Relaxed surfaces of ZnTiO3 (R-3)

Miller indices refer to the conventional cell with roughly a = 5.1 Å, c = 14.1 Å. A slab's termination, or an adsorbate's site, needn't be the most stable one. Unless it was free, the lattice is the bulk crystal's, which may come from another functional.

A (10-14) slab (36 O, 12 Ti and 12 Zn atoms), relaxed in r2SCAN+rVV10 with the first 22 atoms held:
60
Lattice="5.0615 0 0 0 7.4402 0 0 0 30.7783" pbc="T T F"
O 3.51 1.548 12.578
O 1.551 5.339 12.775
O 0.699 2.708 13.492
O 4.209 6.29 13.524
Ti 0 4.413 13.807
Zn 0 0.638 13.877
Zn 2.531 2.252 14.189
Ti 2.531 5.917 14.258
O 3.383 4.04 14.541
O 1.832 0.182 14.574
O 0.979 4.991 15.291
O 4.082 1.342 15.488
O 1.678 2.293 16.237
O 3.23 6.151 16.204
Ti 2.531 0.416 16.52
Zn 2.531 4.081 16.589
Zn 0 5.695 16.902
Ti 0 1.92 16.971
O 0.852 0.043 17.254
O 4.362 3.625 17.287
O 3.51 0.994 18.003
O 1.551 4.785 18.2
O 1.552 5.87 7.396
O 0.692 3.179 8.089
O 4.296 6.958 8.078
Ti 0.228 4.958 8.35
Zn 0.107 1.208 8.546
Ti 2.667 6.451 8.693
Zn 2.46 2.908 8.933
O 3.464 4.606 8.915
O 1.949 0.803 9.095
O 1.054 5.49 9.888
O 4.089 1.937 10.061
O 3.266 6.684 10.754
O 1.7 2.866 10.868
Ti 2.554 0.933 11.064
Zn 2.55 4.686 11.177
Zn 0.025 6.236 11.455
Ti 0.006 2.479 11.563
O 0.866 0.588 11.789
O 4.364 4.185 11.856
O 0.697 2.148 18.922
O 4.196 5.745 18.99
Ti 5.056 3.854 19.215
Zn 5.037 0.097 19.324
Zn 2.511 1.647 19.602
Ti 2.508 5.4 19.714
O 3.361 3.467 19.91
O 1.795 7.09 20.024
O 0.973 4.396 20.717
O 4.008 0.843 20.89
O 3.113 5.53 21.683
Zn 2.601 3.425 21.846
O 1.598 1.727 21.864
Ti 2.395 7.322 22.085
Zn 4.954 5.125 22.232
Ti 4.833 1.375 22.428
O 4.369 3.154 22.689
O 0.765 6.815 22.7
O 3.51 0.463 23.382
